Relaxed surfaces of Mo2TeSe3 (Cmce)

Miller indices refer to the conventional cell with roughly a = 6.7 Å, b = 11.7 Å, c = 13.6 Å. A slab's termination, or an adsorbate's site, needn't be the most stable one. Unless it was free, the lattice is the bulk crystal's, which may come from another functional.

A (001) slab (8 Mo, 12 Se and 4 Te atoms), relaxed in r2SCAN+D4:
24
Lattice="6.721 0 0 3.3605 5.8219 0 0 0 25.1144" pbc="T T F"
Te 6.721 3.865 7.283
Se 1.675 0.966 7.516
Se 5.045 0.966 7.516
Se 3.36 3.869 7.557
Mo 3.36 1.907 9.159
Mo 6.721 1.908 9.167
Mo 5.04 4.865 9.159
Mo 8.402 4.865 9.159
Se 1.687 0.962 10.81
Se 5.034 0.962 10.81
Se 6.721 3.875 10.764
Te 3.36 3.866 11.036
Te 6.721 1.956 14.078
Se 5.048 4.86 14.305
Se 8.394 4.86 14.305
Se 3.36 1.947 14.35
Mo 3.36 3.914 15.948
Mo 1.68 0.957 15.956
Mo 5.041 0.957 15.956
Mo 6.721 3.915 15.955
Se 6.721 1.953 17.557
Se 5.036 4.856 17.599
Se 8.406 4.856 17.599
Te 3.36 1.957 17.831
